Relaxed structures: P-4m2 HgCdTe2(100) [zincblende (110)] on I-42d CuGaSe2(110)

3 cells of HgCdTe2(100) on 2 of CuGaSe2(110), with [011] along [1-10]; the film is strained by −1.2% and −2.5% in the plane and +1.9% along its normal. The learned potential PET-MAD placed the film on the substrate, for up to three pairs of terminations. DFT then relaxed up to 6 Å on each side of the interface, with the rest of the substrate held and the rest of the film rigid, and the same atoms of each slab alone.

The interface (15 Cd, 24 Cu, 24 Ga, 15 Hg, 48 Se and 30 Te atoms), relaxed in r2SCAN+rVV10:
156
Lattice="4.6083 6.4309 0 -8.9742 6.4309 0 0 0 60.48" pbc="T T F"
Se -3.401 2.473 7.225
Se -5.584 8.904 7.225
Se -7.938 5.701 7.567
Se -1.146 5.7 7.567
Ga -5.898 6.819 8.146
Ga 0.893 6.819 8.146
Cu -1.494 3.41 8.171
Cu -3.676 9.841 8.171
Cu -6.474 9.459 9.367
Cu 0.317 9.459 9.367
Se 0.098 2.423 9.58
Se -4.485 5.522 9.575
Se 2.306 5.522 9.575
Ga -2.25 6.434 9.565
Ga 4.541 6.435 9.565
Se -2.085 8.853 9.58
Ga -1.067 3.226 11.535
Cu -5.586 6.423 11.52
Cu 1.205 6.423 11.52
Se -5.537 8.832 11.511
Se 1.254 8.832 11.511
Ga -3.25 9.657 11.535
Se -7.863 5.647 11.555
Se -1.071 5.647 11.555
Cu 0 0 13.514
Se 0.021 2.399 13.529
Ga -4.487 3.215 13.514
Ga 2.304 3.215 13.514
Se -4.448 5.639 13.499
Se 2.343 5.639 13.499
Cu -2.183 6.431 13.514
Se -2.161 8.83 13.529
Se -3.356 2.424 15.507
Cu -1.091 3.215 15.492
Se -1.07 5.615 15.476
Ga -5.579 6.431 15.492
Ga 1.213 6.431 15.492
Se -5.539 8.855 15.507
Cu -3.274 9.646 15.492
Se -3.253 12.045 15.476
Ga 0 0 17.47
Se 0.039 2.424 17.454
Cu -4.487 3.215 17.47
Cu 2.304 3.215 17.47
Se -4.466 5.615 17.485
Se 2.326 5.615 17.485
Ga -2.183 6.431 17.47
Se -2.144 8.855 17.454
Ga -1.091 3.215 19.448
Cu -5.579 6.431 19.448
Cu 1.213 6.431 19.448
Se -5.557 8.83 19.432
Se 1.234 8.83 19.432
Ga -3.274 9.646 19.448
Se -7.843 5.639 19.463
Se -1.052 5.639 19.463
Cu 0 0 21.425
Se 0.021 2.399 21.441
Ga -4.487 3.215 21.425
Ga 2.304 3.215 21.425
Se -4.448 5.639 21.41
Se 2.343 5.639 21.41
Cu -2.183 6.431 21.425
Se -2.161 8.83 21.441
Se -3.356 2.424 23.419
Cu -1.091 3.215 23.403
Se -1.07 5.615 23.388
Ga -5.579 6.431 23.403
Ga 1.213 6.431 23.403
Se -5.539 8.855 23.419
Cu -3.274 9.646 23.403
Se -3.253 12.045 23.388
Se -0.008 2.455 25.331
Se -2.05 8.831 25.256
Ga 0.005 0.042 25.364
Cu 2.247 3.236 25.352
Se -4.427 5.608 25.427
Se 2.321 5.637 25.442
Ga -2.149 6.42 25.387
Cu -4.398 3.199 25.487
Ga -3.33 9.673 27.091
Se -7.698 5.634 27.253
Se -5.563 8.809 27.27
Ga -1.099 3.226 27.369
Se -1.049 5.658 27.428
Cu -5.317 6.408 27.545
Cu 1.285 6.423 27.494
Se 1.21 8.819 27.538
Cu 4.309 6.468 28.749
Cu -2.825 6.527 28.775
Se 0.207 2.314 29.138
Se -2.445 8.887 29.128
Ga -6.543 9.672 29.319
Se 2.315 5.621 29.532
Ga -0.15 9.581 29.473
Se -4.716 5.546 29.722
Cd -3.155 7.06 31.538
Te -5.493 8.767 31.688
Te -0.536 8.296 31.884
Cd 1.785 6.602 32.001
Te -1.153 2.39 32.054
Cd -7.809 7.448 32.514
Te -3.325 5.636 34.09
Hg -0.65 10.013 34.151
Te -3.018 11.702 34.238
Te 1.205 5.237 34.348
Hg -5.408 10.227 34.285
Hg -1.318 3.736 34.395
Te -0.921 2.121 36.591
Cd -7.636 6.903 36.588
Cd -3.109 6.903 36.588
Cd 1.419 6.903 36.588
Te -5.368 8.552 36.591
Te -0.84 8.552 36.591
Hg -0.926 3.683 38.941
Te -3.182 5.357 38.935
Te 1.346 5.357 38.935
Hg -5.373 10.114 38.941
Hg -0.845 10.114 38.941
Te -3.101 11.787 38.935
Te -0.921 2.121 41.286
Cd -7.636 6.903 41.283
Cd -3.109 6.903 41.283
Cd 1.419 6.903 41.283
Te -5.368 8.552 41.286
Te -0.84 8.552 41.286
Hg -0.926 3.683 43.635
Te -3.182 5.357 43.63
Te 1.346 5.357 43.63
Hg -5.373 10.114 43.635
Hg -0.845 10.114 43.635
Te -3.101 11.787 43.63
Te -0.921 2.121 45.981
Cd -7.636 6.903 45.978
Cd -3.109 6.903 45.978
Cd 1.419 6.903 45.978
Te -5.368 8.552 45.981
Te -0.84 8.552 45.981
Hg -0.926 3.683 48.33
Te -3.182 5.357 48.325
Te 1.346 5.357 48.325
Hg -5.373 10.114 48.33
Hg -0.845 10.114 48.33
Te -3.101 11.787 48.325
Te -0.954 2.052 50.629
Te -5.4 8.482 50.629
Te -0.873 8.482 50.629
Cd -7.67 6.807 50.757
Cd -3.143 6.806 50.757
Cd 1.385 6.807 50.757
Hg -5.43 4.15 52.411
Hg -0.902 4.15 52.411
Hg -5.349 10.581 52.411
Te -3.167 5.509 53.256
Te 1.361 5.509 53.256
Te -3.086 11.94 53.256

The strained slab of P-4m2 HgCdTe2(100) [zincblende (110)] alone (15 Cd, 15 Hg and 30 Te atoms), relaxed in r2SCAN+rVV10:
60
Lattice="4.6083 6.4309 0 -8.9742 6.4309 0 0 0 35.84" pbc="T T F"
Te -0.941 2.25 7.123
Te -5.388 8.681 7.123
Te -0.86 8.681 7.123
Cd -7.651 7.345 7.979
Cd -3.123 7.345 7.979
Cd 1.404 7.345 7.979
Hg -0.914 3.54 9.592
Hg -5.361 9.971 9.592
Hg -0.833 9.971 9.592
Te -3.172 5.268 9.788
Te 1.356 5.268 9.788
Te -3.091 11.699 9.788
Te -0.933 2.121 12.065
Cd -7.648 6.902 12.062
Cd -3.12 6.902 12.062
Cd 1.407 6.902 12.062
Te -5.379 8.552 12.065
Te -0.852 8.552 12.065
Hg -0.937 3.682 14.414
Te -3.193 5.356 14.409
Te 1.334 5.356 14.409
Hg -5.384 10.113 14.414
Hg -0.857 10.113 14.414
Te -3.113 11.787 14.409
Te -0.933 2.121 16.76
Cd -7.648 6.902 16.757
Cd -3.12 6.902 16.757
Cd 1.407 6.902 16.757
Te -5.379 8.552 16.76
Te -0.852 8.552 16.76
Hg -0.937 3.682 19.109
Te -3.193 5.356 19.104
Te 1.334 5.356 19.104
Hg -5.384 10.113 19.109
Hg -0.857 10.113 19.109
Te -3.113 11.787 19.104
Te -0.933 2.121 21.455
Cd -7.648 6.902 21.452
Cd -3.12 6.902 21.452
Cd 1.407 6.902 21.452
Te -5.379 8.552 21.455
Te -0.852 8.552 21.455
Hg -0.937 3.682 23.804
Te -3.193 5.356 23.798
Te 1.334 5.356 23.798
Hg -5.384 10.113 23.804
Hg -0.857 10.113 23.804
Te -3.113 11.787 23.798
Te -0.965 2.051 26.103
Te -5.412 8.482 26.103
Te -0.884 8.482 26.103
Cd -7.682 6.806 26.231
Cd -3.154 6.806 26.231
Cd 1.373 6.806 26.231
Hg -5.441 4.149 27.885
Hg -0.914 4.149 27.885
Hg -5.361 10.58 27.885
Te -3.178 5.508 28.73
Te 1.349 5.508 28.73
Te -3.097 11.939 28.73

The interface (15 Cd, 24 Cu, 24 Ga, 15 Hg, 48 Se and 30 Te atoms), relaxed in r2SCAN+rVV10:
156
Lattice="4.6083 6.4309 0 -8.9742 6.4309 0 0 0 60.48" pbc="T T F"
Se -3.401 2.473 7.223
Se -5.584 8.904 7.223
Se -7.938 5.701 7.564
Se -1.146 5.7 7.564
Ga -5.898 6.819 8.143
Ga 0.893 6.819 8.143
Cu -1.494 3.41 8.168
Cu -3.676 9.841 8.168
Cu -6.474 9.459 9.364
Cu 0.317 9.459 9.364
Se 0.098 2.423 9.577
Se -4.485 5.522 9.573
Se 2.306 5.522 9.573
Ga -2.25 6.434 9.562
Ga 4.541 6.435 9.562
Se -2.085 8.853 9.577
Ga -1.067 3.226 11.532
Cu -5.586 6.423 11.518
Cu 1.205 6.423 11.518
Se -5.537 8.832 11.508
Se 1.254 8.832 11.508
Ga -3.25 9.657 11.532
Se -7.863 5.647 11.552
Se -1.071 5.647 11.552
Cu 0 0 13.511
Se 0.021 2.399 13.526
Ga -4.487 3.215 13.511
Ga 2.304 3.215 13.511
Se -4.448 5.639 13.496
Se 2.343 5.639 13.496
Cu -2.183 6.431 13.511
Se -2.161 8.83 13.526
Se -3.356 2.424 15.504
Cu -1.091 3.215 15.489
Se -1.07 5.615 15.474
Ga -5.579 6.431 15.489
Ga 1.213 6.431 15.489
Se -5.539 8.855 15.504
Cu -3.274 9.646 15.489
Se -3.253 12.045 15.474
Ga 0 0 17.467
Se 0.039 2.424 17.452
Cu -4.487 3.215 17.467
Cu 2.304 3.215 17.467
Se -4.466 5.615 17.482
Se 2.326 5.615 17.482
Ga -2.183 6.431 17.467
Se -2.144 8.855 17.452
Ga -1.091 3.215 19.445
Cu -5.579 6.431 19.445
Cu 1.213 6.431 19.445
Se -5.557 8.83 19.43
Se 1.234 8.83 19.43
Ga -3.274 9.646 19.445
Se -7.843 5.639 19.46
Se -1.052 5.639 19.46
Cu 0 0 21.423
Se 0.021 2.399 21.438
Ga -4.487 3.215 21.423
Ga 2.304 3.215 21.423
Se -4.448 5.639 21.407
Se 2.343 5.639 21.407
Cu -2.183 6.431 21.423
Se -2.161 8.83 21.438
Se -3.356 2.424 23.416
Cu -1.091 3.215 23.401
Se -1.07 5.615 23.385
Ga -5.579 6.431 23.401
Ga 1.213 6.431 23.401
Se -5.539 8.855 23.416
Cu -3.274 9.646 23.401
Se -3.253 12.045 23.385
Se 0.133 2.409 25.256
Se -2.191 8.892 25.333
Cu 0.067 9.665 25.348
Se -4.469 5.632 25.441
Se 2.37 5.601 25.417
Ga -8.94 6.428 25.386
Ga -2.18 6.481 25.357
Cu -6.576 9.624 25.485
Ga -1.143 3.26 27.092
Se -0.913 5.659 27.257
Se 1.241 8.79 27.251
Se -7.865 5.669 27.443
Ga -3.27 9.666 27.373
Cu -5.52 6.384 27.507
Cu 1.479 6.384 27.549
Se -5.563 8.784 27.513
Cu 3.941 6.533 28.833
Cu -2.436 6.551 28.785
Se -0.293 2.474 29.134
Se -1.993 8.832 29.198
Ga -4.343 3.22 29.298
Ga 2.019 3.093 29.415
Se -4.41 5.597 29.51
Se 2.053 5.482 29.714
Hg 3.854 6.772 31.562
Te 1.32 8.562 31.598
Te -7.273 8.188 31.835
Hg -5.007 6.301 32.06
Te -3.466 8.611 32.106
Hg -1.051 7.398 32.465
Cd -3.209 3.491 34.12
Cd 1.354 3.469 34.1
Te 3.39 5.433 34.08
Te -0.937 5.152 34.177
Te -5.571 4.978 34.383
Cd -3.474 10.099 34.383
Te 1.278 1.99 36.549
Te -3.168 8.421 36.549
Te 1.359 8.421 36.549
Hg -5.44 6.747 36.554
Hg -0.913 6.748 36.554
Hg 3.615 6.748 36.554
Cd -3.176 3.537 38.897
Cd 1.351 3.537 38.897
Te -5.435 5.186 38.9
Te -0.908 5.186 38.9
Te 3.62 5.186 38.9
Cd -3.096 9.967 38.897
Te 1.278 1.99 41.244
Hg -5.44 6.747 41.249
Hg -0.913 6.748 41.249
Hg 3.615 6.748 41.249
Te -3.168 8.421 41.244
Te 1.359 8.421 41.244
Cd -3.176 3.537 43.592
Cd 1.351 3.537 43.592
Te -5.435 5.186 43.595
Te -0.908 5.186 43.595
Te 3.62 5.186 43.595
Cd -3.096 9.967 43.592
Te 1.278 1.99 45.939
Hg -5.44 6.747 45.944
Hg -0.913 6.748 45.944
Hg 3.615 6.748 45.944
Te -3.168 8.421 45.939
Te 1.359 8.421 45.939
Cd -3.176 3.537 48.287
Cd 1.351 3.537 48.287
Te -5.435 5.186 48.29
Te -0.908 5.186 48.29
Te 3.62 5.186 48.29
Cd -3.096 9.967 48.287
Te 1.295 1.909 50.569
Te -3.152 8.34 50.569
Te 1.376 8.34 50.569
Hg -5.426 6.606 50.759
Hg -0.899 6.606 50.759
Hg 3.629 6.606 50.759
Cd -3.175 3.981 52.388
Cd 1.352 3.981 52.388
Cd -3.094 10.412 52.388
Te -5.439 5.339 53.243
Te -0.911 5.339 53.243
Te 3.616 5.339 53.243

The strained slab of P-4m2 HgCdTe2(100) [zincblende (110)] alone (15 Cd, 15 Hg and 30 Te atoms), relaxed in r2SCAN+rVV10:
60
Lattice="4.6083 6.4309 0 -8.9742 6.4309 0 0 0 35.84" pbc="T T F"
Te 1.288 2.12 7.126
Te -3.159 8.55 7.127
Te 1.369 8.55 7.126
Hg -0.971 0.793 7.976
Hg -5.418 7.223 7.976
Hg -0.891 7.224 7.976
Cd -3.217 3.445 9.592
Cd 1.31 3.445 9.592
Cd -3.137 9.876 9.592
Te -5.477 5.121 9.757
Te -0.949 5.121 9.757
Te 3.578 5.121 9.757
Te 1.273 1.997 12.038
Hg -5.446 6.754 12.044
Hg -0.918 6.754 12.044
Hg 3.609 6.754 12.044
Te -3.174 8.428 12.038
Te 1.353 8.428 12.038
Cd -3.182 3.543 14.386
Cd 1.345 3.543 14.386
Te -5.441 5.192 14.39
Te -0.913 5.192 14.39
Te 3.614 5.192 14.39
Cd -3.101 9.974 14.386
Te 1.273 1.997 16.733
Hg -5.446 6.754 16.739
Hg -0.918 6.754 16.739
Hg 3.609 6.754 16.739
Te -3.174 8.428 16.733
Te 1.353 8.428 16.733
Cd -3.182 3.543 19.081
Cd 1.345 3.543 19.081
Te -5.441 5.192 19.084
Te -0.913 5.192 19.084
Te 3.614 5.192 19.084
Cd -3.101 9.974 19.081
Te 1.273 1.997 21.428
Hg -5.446 6.754 21.434
Hg -0.918 6.754 21.434
Hg 3.609 6.754 21.434
Te -3.174 8.428 21.428
Te 1.353 8.428 21.428
Cd -3.182 3.543 23.776
Cd 1.345 3.543 23.776
Te -5.441 5.192 23.779
Te -0.913 5.192 23.779
Te 3.614 5.192 23.779
Cd -3.101 9.974 23.776
Te 1.289 1.916 26.058
Te -3.157 8.347 26.058
Te 1.37 8.347 26.058
Hg -5.432 6.612 26.249
Hg -0.904 6.612 26.249
Hg 3.623 6.612 26.249
Cd -3.181 3.987 27.877
Cd 1.347 3.987 27.877
Cd -3.1 10.418 27.877
Te -5.445 5.346 28.733
Te -0.917 5.346 28.733
Te 3.61 5.346 28.733
